Relaxed point defects in Zn2SiS4 (C2221)

Each is one defect in a periodic cell, named by the atoms that it adds and removes. Nearby atoms may have rearranged, and its site needn't be the most stable one. Unless it was free, the lattice is the bulk crystal's, which may come from another functional.

One Zn vacancy (S48Si12Zn23), relaxed in r2SCAN:
83
Lattice="0 9.1253 7.2999 0 -9.1253 7.2999 13.1654 4.5627 14.5998" pbc="T T T"
S 0.102 -1.797 3.501
S 0.119 1.788 3.717
S 2.689 -0.186 5.352
Zn 4.362 1.477 5.459
S 1.646 4.359 5.615
Zn 1.436 -0.001 7.297
S 4.298 2.763 7.404
S 1.651 -4.357 8.984
S 6.049 0.169 9.042
S 1.626 4.719 8.992
Zn 4.365 -1.476 9.139
Si 4.371 1.502 9.128
S 2.69 0.184 9.242
S 4.416 2.791 10.83
S 0.128 -1.787 10.885
Zn 7.352 -0.01 10.93
Zn 2.767 4.564 10.949
Zn 2.748 -4.562 10.951
S 0.116 1.796 11.098
S 8.902 1.776 11.079
S 4.42 6.334 11.069
S 4.234 -2.653 11.169
S 7.138 4.419 12.642
Zn 4.497 1.591 12.782
Si 8.799 3.062 12.783
Zn 8.844 6.074 12.786
Si 4.372 7.624 12.77
S 6.071 -0.141 12.861
S 1.631 4.41 12.909
S 10.472 4.384 12.898
S 6.047 8.96 12.858
Si 4.468 -1.536 12.957
S 2.807 -0.09 13.546
S 4.43 -2.912 14.541
S 8.662 1.777 14.484
S 4.297 6.364 14.493
Zn 5.998 -4.713 14.614
Zn 10.271 -0.017 14.609
Zn 5.991 4.711 14.585
S 8.649 -1.798 14.717
S 4.424 2.911 14.659
S 8.68 7.368 14.724
S 2.807 0.087 15.654
Si 4.467 1.536 16.243
S 6.071 0.142 16.339
S 10.453 4.745 16.307
Si 8.795 -3.069 16.428
Zn 4.497 -1.591 16.417
Zn 8.796 3.083 16.408
Si 8.803 6.091 16.432
S 7.138 -4.429 16.563
S 11.45 0.115 16.556
S 7.109 4.778 16.562
S 4.233 2.654 18.031
S 8.891 -1.782 18.13
Zn 11.731 4.547 18.218
S 8.913 7.353 18.15
Zn 7.352 0.012 18.27
S 8.909 1.777 18.34
S 11.455 -0.125 19.937
S 7.11 4.353 19.931
S 11.466 8.91 19.956
Si 13.102 -1.504 20.141
Zn 13.137 1.523 20.058
Si 8.802 3.039 20.057
Zn 8.793 6.045 20.079
Si 13.145 7.587 20.056
S 10.46 4.384 20.156
Zn 13.104 10.624 20.171
S 13.028 -2.785 21.766
S 8.673 1.778 21.774
S 13.027 6.32 21.771
Zn 10.296 0.014 21.892
S 13.027 2.804 22.027
S 13.021 11.913 22.036
Zn 13.11 -1.496 23.631
S 10.479 4.74 23.639
Si 13.152 1.541 23.746
Zn 8.844 3.048 23.727
Zn 13.136 7.6 23.74
Si 13.092 10.627 23.658
S 11.471 0.221 23.852
Zn 11.741 4.58 25.582
